Relaxed structures from a DFT study of CCHCHCC adsorbed on Al/Sc-terminated Al3Sc(111)

They can include metastable forms and reference structures, such as a clean host or a free molecule. Learned potentials proposed many of the starting structures, and made any amorphous part.

A slab (Al48C5H2Sc16), relaxed in rev-vdW-DF2 with the first 32 atoms held:
71
Lattice="11.5808 0 0 -5.7904 10.0292 0 0 0 25" pbc="T T F"
Sc 0 0 6
Al 2.895 0 6
Sc 5.79 0 6
Al 8.686 0 6
Al -1.448 2.507 6
Al 1.448 2.507 6
Al 4.343 2.507 6
Al 7.238 2.507 6
Sc -2.895 5.015 6
Al 0 5.015 6
Sc 2.895 5.015 6
Al 5.79 5.015 6
Al -4.343 7.522 6
Al -1.448 7.522 6
Al 1.448 7.522 6
Al 4.343 7.522 6
Al 1.448 0.836 8.364
Al 4.343 0.836 8.364
Al 7.238 0.836 8.364
Al 10.133 0.836 8.364
Sc 0 3.343 8.364
Al 2.895 3.343 8.364
Sc 5.79 3.343 8.364
Al 8.686 3.343 8.364
Al -1.448 5.85 8.364
Al 1.448 5.85 8.364
Al 4.343 5.85 8.364
Al 7.238 5.85 8.364
Sc -2.895 8.358 8.364
Al 0 8.358 8.364
Sc 2.895 8.358 8.364
Al 5.79 8.358 8.364
Al -0.001 1.696 10.747
Sc 8.704 1.668 10.689
Al 4.363 4.179 10.736
Sc -0.005 6.675 10.695
Al -4.351 9.175 10.723
Sc 2.901 1.677 10.773
Al 5.808 1.695 10.798
Al -1.397 4.151 10.755
Al 1.432 4.176 10.763
Al 7.223 4.151 10.764
Al -2.9 6.707 10.771
Al 2.879 6.71 10.767
Sc 5.779 6.684 10.759
Al -1.484 9.179 10.828
Al 1.454 9.178 10.789
Al 4.295 9.179 10.753
Sc -2.852 4.994 13.041
Sc 5.771 10.026 13.029
Al 1.353 2.5 13.129
Sc 2.973 4.984 13.136
Al 4.275 7.623 13.145
Al -1.419 2.513 13.243
Al 4.327 2.492 13.182
Al 7.315 2.513 13.185
Al -1.412 7.449 13.211
Sc 0.003 10.022 13.157
Al 0.014 4.982 13.254
Al 5.915 5.072 13.288
Al -4.301 7.521 13.28
Al 1.457 7.521 13.265
Al -2.974 9.938 13.277
Al 2.897 10.022 13.254
C 4.517 4.137 14.402
C 4.105 0.738 14.56
C 4.396 1.519 15.52
C 4.774 3.854 15.755
C 4.703 2.577 16.342
H 5.1 4.67 16.418
H 4.933 2.426 17.398

A slab (Al48C5H2Sc16), relaxed in rev-vdW-DF2 with the first 32 atoms held:
71
Lattice="11.5808 0 0 -5.7904 10.0292 0 0 0 25" pbc="T T F"
Sc 0 0 6
Al 2.895 0 6
Sc 5.79 0 6
Al 8.686 0 6
Al -1.448 2.507 6
Al 1.448 2.507 6
Al 4.343 2.507 6
Al 7.238 2.507 6
Sc -2.895 5.015 6
Al 0 5.015 6
Sc 2.895 5.015 6
Al 5.79 5.015 6
Al -4.343 7.522 6
Al -1.448 7.522 6
Al 1.448 7.522 6
Al 4.343 7.522 6
Al 1.448 0.836 8.364
Al 4.343 0.836 8.364
Al 7.238 0.836 8.364
Al 10.133 0.836 8.364
Sc 0 3.343 8.364
Al 2.895 3.343 8.364
Sc 5.79 3.343 8.364
Al 8.686 3.343 8.364
Al -1.448 5.85 8.364
Al 1.448 5.85 8.364
Al 4.343 5.85 8.364
Al 7.238 5.85 8.364
Sc -2.895 8.358 8.364
Al 0 8.358 8.364
Sc 2.895 8.358 8.364
Al 5.79 8.358 8.364
Al -0.007 1.689 10.742
Sc 2.87 1.666 10.692
Al 7.203 4.177 10.738
Sc -0.002 6.676 10.699
Al -4.307 9.181 10.745
Al 4.342 9.176 10.726
Al 5.768 1.697 10.801
Sc 8.672 1.677 10.769
Al 1.388 4.149 10.764
Al -1.447 4.18 10.751
Al 4.35 4.153 10.76
Al -2.888 6.709 10.761
Al 2.892 6.71 10.772
Sc 5.793 6.684 10.757
Al -1.467 9.177 10.799
Al 1.475 9.182 10.824
Sc 2.852 4.996 13.04
Sc -5.778 10.023 13.029
Al -1.359 2.507 13.112
Sc 8.607 4.985 13.131
Al -4.279 7.622 13.129
Al 1.417 2.503 13.249
Al 4.28 2.525 13.177
Al 7.248 2.499 13.182
Al 1.417 7.466 13.205
Sc -0.001 10.025 13.161
Al -0.026 4.984 13.26
Al 5.659 5.069 13.278
Al -1.462 7.517 13.265
Al 4.301 7.515 13.269
Al 2.959 9.922 13.263
Al -2.906 10.022 13.252
C 7.06 4.153 14.403
C 7.481 0.748 14.55
C 7.209 1.532 15.514
C 6.825 3.867 15.758
C 6.912 2.588 16.342
H 6.503 4.679 16.427
H 6.697 2.434 17.4

A slab (Al48C5H2Sc16), relaxed in rev-vdW-DF2 with the first 32 atoms held:
71
Lattice="11.5808 0 0 -5.7904 10.0292 0 0 0 25" pbc="T T F"
Sc 0 0 6
Al 2.895 0 6
Sc 5.79 0 6
Al 8.686 0 6
Al -1.448 2.507 6
Al 1.448 2.507 6
Al 4.343 2.507 6
Al 7.238 2.507 6
Sc -2.895 5.015 6
Al 0 5.015 6
Sc 2.895 5.015 6
Al 5.79 5.015 6
Al -4.343 7.522 6
Al -1.448 7.522 6
Al 1.448 7.522 6
Al 4.343 7.522 6
Al 1.448 0.836 8.364
Al 4.343 0.836 8.364
Al 7.238 0.836 8.364
Al 10.133 0.836 8.364
Sc 0 3.343 8.364
Al 2.895 3.343 8.364
Sc 5.79 3.343 8.364
Al 8.686 3.343 8.364
Al -1.448 5.85 8.364
Al 1.448 5.85 8.364
Al 4.343 5.85 8.364
Al 7.238 5.85 8.364
Sc -2.895 8.358 8.364
Al 0 8.358 8.364
Sc 2.895 8.358 8.364
Al 5.79 8.358 8.364
Al 5.784 1.707 10.746
Sc 8.672 1.674 10.748
Al 4.325 4.18 10.697
Sc 0.017 6.675 10.707
Sc 5.796 6.708 10.746
Al -4.332 9.197 10.722
Al 4.328 9.183 10.746
Al -0.007 1.713 10.769
Sc 2.903 1.658 10.789
Al 1.404 4.148 10.765
Al -1.444 4.174 10.751
Al 7.183 4.179 10.788
Al -2.881 6.741 10.8
Al 2.896 6.733 10.756
Al -1.441 9.17 10.772
Al 1.464 9.182 10.768
Sc 2.861 5.027 13.018
Sc -5.776 10.018 13.034
Sc 8.685 5.012 13.082
Al 5.658 5.055 13.129
Sc 5.813 0.118 13.17
Al 7.345 2.554 13.193
Al -1.395 7.548 13.192
Al 4.306 7.533 13.22
Al -2.932 9.91 13.178
Al 2.966 9.946 13.156
Al -1.407 2.512 13.26
Al 1.427 2.532 13.305
Al 4.291 2.587 13.293
Al 0.01 4.998 13.263
Al 1.473 7.544 13.258
Al -4.337 7.554 13.411
C 5.858 1.862 14.418
C 7.17 5.948 14.514
C 6.976 4.675 14.835
C 5.923 2.585 15.655
C 6.473 3.836 15.874
H 5.446 2.121 16.531
H 6.411 4.282 16.873

A slab (Al48C5H2Sc16), relaxed in rev-vdW-DF2 with the first 32 atoms held:
71
Lattice="11.5808 0 0 -5.7904 10.0292 0 0 0 25" pbc="T T F"
Sc 0 0 6
Al 2.895 0 6
Sc 5.79 0 6
Al 8.686 0 6
Al -1.448 2.507 6
Al 1.448 2.507 6
Al 4.343 2.507 6
Al 7.238 2.507 6
Sc -2.895 5.015 6
Al 0 5.015 6
Sc 2.895 5.015 6
Al 5.79 5.015 6
Al -4.343 7.522 6
Al -1.448 7.522 6
Al 1.448 7.522 6
Al 4.343 7.522 6
Al 1.448 0.836 8.364
Al 4.343 0.836 8.364
Al 7.238 0.836 8.364
Al 10.133 0.836 8.364
Sc 0 3.343 8.364
Al 2.895 3.343 8.364
Sc 5.79 3.343 8.364
Al 8.686 3.343 8.364
Al -1.448 5.85 8.364
Al 1.448 5.85 8.364
Al 4.343 5.85 8.364
Al 7.238 5.85 8.364
Sc -2.895 8.358 8.364
Al 0 8.358 8.364
Sc 2.895 8.358 8.364
Al 5.79 8.358 8.364
Sc 8.683 1.686 10.695
Al -1.452 4.17 10.72
Al 4.369 4.17 10.745
Al -2.903 6.709 10.727
Sc -0.002 6.696 10.738
Al 2.92 6.672 10.691
Al -0.016 1.722 10.758
Sc 2.873 1.711 10.761
Al 5.784 1.666 10.798
Al 7.18 4.148 10.767
Al 1.407 4.169 10.751
Sc 5.803 6.693 10.75
Al -4.316 9.207 10.778
Al -1.482 9.188 10.831
Al 1.46 9.207 10.773
Al 4.306 9.173 10.784
Sc 8.664 5.017 13.016
Sc 0.009 0.025 13.053
Al -0.088 5.043 13.09
Sc 2.884 4.998 13.077
Al 1.625 7.594 13.057
Al 8.744 0.032 13.204
Al -1.443 2.535 13.192
Al 4.444 2.512 13.17
Sc 0.029 9.944 13.21
Al 2.858 0.03 13.258
Al 7.239 2.515 13.27
Al 5.806 4.989 13.277
Al -1.524 7.502 13.275
Al -4.311 7.554 13.284
Al 4.367 7.552 13.278
Al 1.416 2.484 13.452
C 1.268 4.303 14.395
C 0.148 8.047 14.495
C 0.521 7.119 15.311
C 1.407 4.828 15.675
C 0.987 6.123 16.123
H 1.874 4.217 16.462
H 1.077 6.346 17.191

A slab (Al48C5H2Sc16), relaxed in rev-vdW-DF2 with the first 32 atoms held:
71
Lattice="11.5808 0 0 -5.7904 10.0292 0 0 0 25" pbc="T T F"
Sc 0 0 6
Al 2.895 0 6
Sc 5.79 0 6
Al 8.686 0 6
Al -1.448 2.507 6
Al 1.448 2.507 6
Al 4.343 2.507 6
Al 7.238 2.507 6
Sc -2.895 5.015 6
Al 0 5.015 6
Sc 2.895 5.015 6
Al 5.79 5.015 6
Al -4.343 7.522 6
Al -1.448 7.522 6
Al 1.448 7.522 6
Al 4.343 7.522 6
Al 1.448 0.836 8.364
Al 4.343 0.836 8.364
Al 7.238 0.836 8.364
Al 10.133 0.836 8.364
Sc 0 3.343 8.364
Al 2.895 3.343 8.364
Sc 5.79 3.343 8.364
Al 8.686 3.343 8.364
Al -1.448 5.85 8.364
Al 1.448 5.85 8.364
Al 4.343 5.85 8.364
Al 7.238 5.85 8.364
Sc -2.895 8.358 8.364
Al 0 8.358 8.364
Sc 2.895 8.358 8.364
Al 5.79 8.358 8.364
Al 5.775 1.688 10.745
Sc 8.659 1.663 10.725
Al 1.4 4.157 10.728
Al 7.225 4.163 10.738
Sc 5.802 6.694 10.748
Al 1.45 9.185 10.738
Al 4.317 9.195 10.736
Al -0.031 1.711 10.771
Sc 2.864 1.689 10.762
Al -1.435 4.143 10.764
Al 4.382 4.181 10.756
Al -2.89 6.708 10.77
Sc -0.003 6.656 10.76
Al 2.913 6.732 10.761
Al -4.327 9.192 10.77
Al -1.494 9.169 10.77
Sc 2.868 5.004 13.018
Sc 8.666 5.007 13.048
Sc -0.01 10.028 13.042
Sc 5.773 10.021 13.046
Al 4.419 2.479 13.081
Al 1.454 7.616 13.078
Al -4.33 7.537 13.223
Al 7.203 2.526 13.265
Al 10.097 2.49 13.251
Al -0.095 4.998 13.338
Al 5.842 5 13.318
Al -1.49 7.522 13.285
Al 4.364 7.579 13.329
Al -2.926 9.989 13.284
Al 2.894 9.991 13.261
Al 1.389 2.439 13.351
C 1.411 4.169 14.394
C 4.382 5.872 14.572
C 3.587 5.411 15.461
C 1.551 4.25 15.811
C 2.673 4.886 16.352
H 0.808 3.83 16.509
H 2.834 4.975 17.43
